Relaxed surfaces of Li6BeO4 (Pmmn)

Miller indices refer to the conventional cell with roughly a = 6.3 Å, b = 6.3 Å, c = 4.5 Å. A slab's termination, or an adsorbate's site, needn't be the most stable one. Unless it was free, the lattice is the bulk crystal's, which may come from another functional.

A (021) slab (8 Be, 48 Li and 32 O atoms), relaxed in r2SCAN:
88
Lattice="6.2691 0 0 0 10.9981 0 0 0 23.3544" pbc="T T F"
Li 1.567 0.119 6.906
Li 3.16 2.764 7.104
Li 6.243 2.764 7.104
Li 3.312 8.302 7.27
Li 6.091 8.302 7.27
O 1.567 1.934 7.518
Li 4.702 10.832 7.507
Be 4.702 5.355 7.6
O 4.702 6.93 7.695
O 1.567 7.722 7.811
O 0.189 10.093 7.785
O 2.946 10.093 7.785
O 3.379 4.549 7.855
O 6.025 4.549 7.855
O 4.702 1.681 8.104
Li 0.282 6.332 8.191
Li 2.852 6.332 8.191
Be 1.567 9.315 8.317
Li 1.567 3.804 8.41
Li 0.239 0.996 8.541
Li 2.896 0.996 8.541
Li 4.702 3.423 8.57
Li 1.567 7.492 9.624
Li 3.308 9.97 9.652
Li 6.096 9.97 9.652
Li 4.702 7.209 9.802
Be 4.702 1.636 9.853
Li 3.339 4.648 9.882
Li 6.065 4.648 9.882
O 1.567 9.286 10.055
O 3.349 0.861 10.4
O 6.055 0.861 10.4
O 4.702 3.256 10.391
O 1.567 4.026 10.38
O 0.208 6.427 10.361
O 2.926 6.427 10.361
O 4.702 9.005 10.729
Li 0.201 2.646 10.895
Li 2.934 2.646 10.895
Be 1.567 5.646 10.914
Li 1.567 0.09 10.96
Li 0.196 8.309 11.142
Li 2.938 8.309 11.142
Li 4.702 10.795 11.151
Li 1.567 3.814 12.203
Li 3.331 6.3 12.212
Li 6.073 6.3 12.212
Li 4.702 3.521 12.395
Be 4.702 8.963 12.44
Li 3.335 0.965 12.459
Li 6.068 0.965 12.459
O 1.567 5.604 12.625
O 1.567 0.355 12.964
O 0.214 2.75 12.955
O 2.92 2.75 12.955
O 3.343 8.182 12.994
O 6.061 8.182 12.994
O 4.702 10.584 12.974
O 4.702 5.323 13.299
Be 1.567 1.975 13.502
Li 0.204 9.961 13.472
Li 2.93 9.961 13.472
Li 1.567 7.4 13.553
Li 0.173 4.639 13.702
Li 2.961 4.639 13.702
Li 4.702 7.117 13.731
Li 1.567 0.188 14.784
Li 3.373 2.615 14.813
Li 6.03 2.615 14.813
Li 4.702 10.805 14.945
Be 4.702 5.294 15.038
Li 3.417 8.277 15.164
Li 5.987 8.277 15.164
O 1.567 1.93 15.251
O 4.702 6.887 15.543
O 0.244 10.06 15.5
O 2.89 10.06 15.5
O 3.324 4.516 15.569
O 6.08 4.516 15.569
O 1.567 7.68 15.659
O 4.702 1.677 15.836
Li 1.567 3.777 15.847
Be 1.567 9.254 15.754
Li 0.178 6.308 16.085
Li 2.957 6.308 16.085
Li 0.026 0.847 16.25
Li 3.109 0.847 16.25
Li 4.702 3.492 16.449

A (201) slab (8 Be, 48 Li and 32 O atoms), relaxed in r2SCAN:
88
Lattice="6.3307 0 0 0 10.9628 0 0 0 23.3953" pbc="T T F"
Li 0.005 10.175 7.141
Li 3.161 10.175 7.141
Li 4.748 7.517 7.2
Li 3.319 4.534 7.292
Li 6.177 4.534 7.292
Be 1.583 1.761 7.384
Li 4.748 1.849 7.36
O 1.583 0.205 7.591
O 4.748 5.688 7.646
O 0.228 2.532 7.675
O 2.938 2.532 7.675
O 1.583 5.39 8.001
O 3.39 8.554 8.039
O 6.106 8.554 8.039
O 4.748 10.943 7.997
Li 0.144 6.598 8.229
Li 3.021 6.598 8.229
Li 1.583 3.634 8.363
Li 1.583 9.131 8.607
Be 4.748 9.335 8.58
Li 0.114 0.836 8.697
Li 3.051 0.836 8.697
Li 3.278 2.946 9.625
Li 6.218 2.946 9.625
Be 1.583 5.435 9.644
Li 4.748 5.478 9.632
Li 4.748 0.225 9.907
Li 3.352 8.134 9.929
Li 6.144 8.134 9.929
O 1.583 3.836 10.225
O 0.209 6.243 10.239
O 2.957 6.243 10.239
O 4.748 9.379 10.271
O 3.371 1.243 10.573
O 6.125 1.243 10.573
O 4.748 3.636 10.587
O 1.583 9.076 10.582
Li 1.583 7.24 10.947
Li 0.14 10.244 10.911
Li 3.025 10.244 10.911
Li 1.583 2.034 11.135
Be 4.748 2.088 11.153
Li 0.14 4.583 11.212
Li 3.025 4.583 11.212
Li 3.306 6.587 12.183
Li 6.19 6.587 12.183
Be 1.583 9.083 12.243
Li 4.748 9.137 12.261
Li 4.748 3.931 12.448
Li 3.306 0.926 12.484
Li 6.19 0.926 12.484
O 4.748 2.094 12.814
O 1.583 7.534 12.809
O 0.206 9.928 12.823
O 2.96 9.928 12.823
O 1.583 1.792 13.125
O 3.374 4.928 13.156
O 6.122 4.928 13.156
O 4.748 7.335 13.17
Li 0.187 3.037 13.466
Li 2.979 3.037 13.466
Li 1.583 10.946 13.488
Li 1.583 5.693 13.763
Be 4.748 5.736 13.751
Li 0.112 8.225 13.77
Li 3.053 8.225 13.77
Li 3.28 10.334 14.699
Li 6.216 10.334 14.699
Be 1.583 1.836 14.815
Li 4.748 2.04 14.788
Li 4.748 7.536 15.033
Li 3.31 4.573 15.167
Li 6.186 4.573 15.167
O 1.583 0.228 15.398
O 0.225 2.616 15.356
O 2.94 2.616 15.356
O 4.748 5.781 15.394
O 1.583 5.483 15.749
O 3.393 8.639 15.721
O 6.103 8.639 15.721
O 4.748 0.003 15.804
Li 1.583 9.321 16.035
Be 4.748 9.409 16.011
Li 0.153 6.637 16.103
Li 3.012 6.637 16.103
Li 1.583 3.653 16.196
Li 3.17 0.996 16.254
Li 6.326 0.996 16.254
